Relaxed crystal structures

Li5GaGe2O8 (P21), relaxed in r2SCAN:
{"group": "P2_1", "cell": {"a": 6.367, "b": 4.977, "c": 10.698, "beta": 89.45}, "sites": [["Li", "2a", -0.005, 0, 0.1738], ["Li", "2a", 0.7591, -0.0108, 0.4249], ["Li", "2a", 0.0051, -0.0105, 0.663], ["Li", "2a", 0.5005, -0.0096, 0.6494], ["Li", "2a", 0.7603, 0.0011, 0.9082], ["Ga", "2a", 0.4941, 0.0015, 0.1727], ["Ge", "2a", 0.233, -0.0017, 0.4173], ["Ge", "2a", 0.2492, 0.0009, 0.9158], ["O", "2a", 0.9763, 0.3848, 0.1495], ["O", "2a", 0.5189, 0.374, 0.1578], ["O", "2a", 0.2467, 0.3467, 0.4068], ["O", "2a", 0.7451, 0.3779, 0.4314], ["O", "2a", 0.9832, 0.3777, 0.6643], ["O", "2a", 0.5282, 0.3835, 0.6687], ["O", "2a", 0.2713, 0.3577, 0.9099], ["O", "2a", 0.7372, 0.4032, 0.924]]}

Li5GaGe2O8 (Pc), relaxed in r2SCAN:
{"group": "Pc", "cell": {"a": 4.963, "b": 6.324, "c": 10.727, "beta": 90}, "sites": [["Li", "2a", 0, 0.7432, 0.167], ["Li", "2a", 0.0008, 0.5037, 0.4098], ["Li", "2a", 0.501, 0.2522, 0.8309], ["Li", "2a", 0.4909, 0.7484, 0.8366], ["Li", "2a", 0.4919, 0.0151, 0.5779], ["Ga", "2a", -0.0048, 0.239, 0.1628], ["Ge", "2a", 0.0161, -0.0142, 0.4087], ["Ge", "2a", 0.4881, 0.4961, 0.5794], ["O", "2a", 0.3883, 0.727, 0.1589], ["O", "2a", 0.3684, 0.2679, 0.1578], ["O", "2a", 0.3629, 0.0014, 0.4107], ["O", "2a", 0.3907, 0.5001, 0.4255], ["O", "2a", 0.8923, 0.7803, 0.8288], ["O", "2a", 0.8904, 0.2353, 0.8357], ["O", "2a", 0.8501, 0.5207, 0.5913], ["O", "2a", 0.8964, 0.9961, 0.5684]]}

Li2CaSnO4 (I-42m), relaxed in r2SCAN:
{"group": "I-42m", "cell": {"a": 5.265, "c": 6.815}, "sites": [["Li", "4d", 0, 0.5, 0.25], ["Ca", "2a", 0, 0, 0], ["Sn", "2b", 0, 0, 0.5], ["O", "8i", 0.2217, 0.2217, 0.3438]]}

Li5GaGe2O8 (Cc), relaxed in r2SCAN:
{"group": "Cc", "cell": {"a": 9.928, "b": 10.712, "c": 8.023, "beta": 128.06}, "sites": [["Li", "4a", 0, 0.083, 0], ["Li", "4a", 0.0242, 0.4152, 0.519], ["Li", "4a", 0.1312, 0.1718, 0.759], ["Li", "4a", 0.1452, 0.3391, 0.2639], ["Li", "4a", 0.2683, 0.4168, 0.0142], ["Ga", "4a", 0.2625, 0.0857, 0.5114], ["Ge", "4a", 0.3886, 0.3383, 0.7609], ["Ge", "4a", 0.3947, 0.1682, 0.2603], ["O", "4a", 0.0704, 0.3415, 0.7647], ["O", "4a", 0.0747, 0.1598, 0.2689], ["O", "4a", 0.2223, 0.4096, 0.5302], ["O", "4a", 0.2225, 0.0799, 0.0344], ["O", "4a", 0.332, 0.3187, 0.257], ["O", "4a", 0.3377, 0.1758, 0.7526], ["O", "4a", 0.4372, 0.0884, 0.4864], ["O", "4a", 0.4565, 0.4072, 0.9956]]}

Li5GaGe2O8 (Cc), relaxed in HSE06:
{"group": "Cc", "cell": {"a": 9.953, "b": 10.732, "c": 8.037, "beta": 128.11}, "sites": [["Li", "4a", 0, 0.0827, 0], ["Li", "4a", 0.0256, 0.4149, 0.5205], ["Li", "4a", 0.1306, 0.1722, 0.7582], ["Li", "4a", 0.1468, 0.3389, 0.2654], ["Li", "4a", 0.2685, 0.4165, 0.0144], ["Ga", "4a", 0.2635, 0.0857, 0.5119], ["Ge", "4a", 0.3895, 0.3383, 0.7613], ["Ge", "4a", 0.395, 0.1679, 0.2609], ["O", "4a", 0.07, 0.3412, 0.7651], ["O", "4a", 0.0751, 0.1591, 0.2702], ["O", "4a", 0.2235, 0.4096, 0.5314], ["O", "4a", 0.2243, 0.0795, 0.0359], ["O", "4a", 0.3327, 0.3179, 0.2578], ["O", "4a", 0.3386, 0.1765, 0.7519], ["O", "4a", 0.4372, 0.0885, 0.4861], ["O", "4a", 0.4566, 0.407, 0.9951]]}
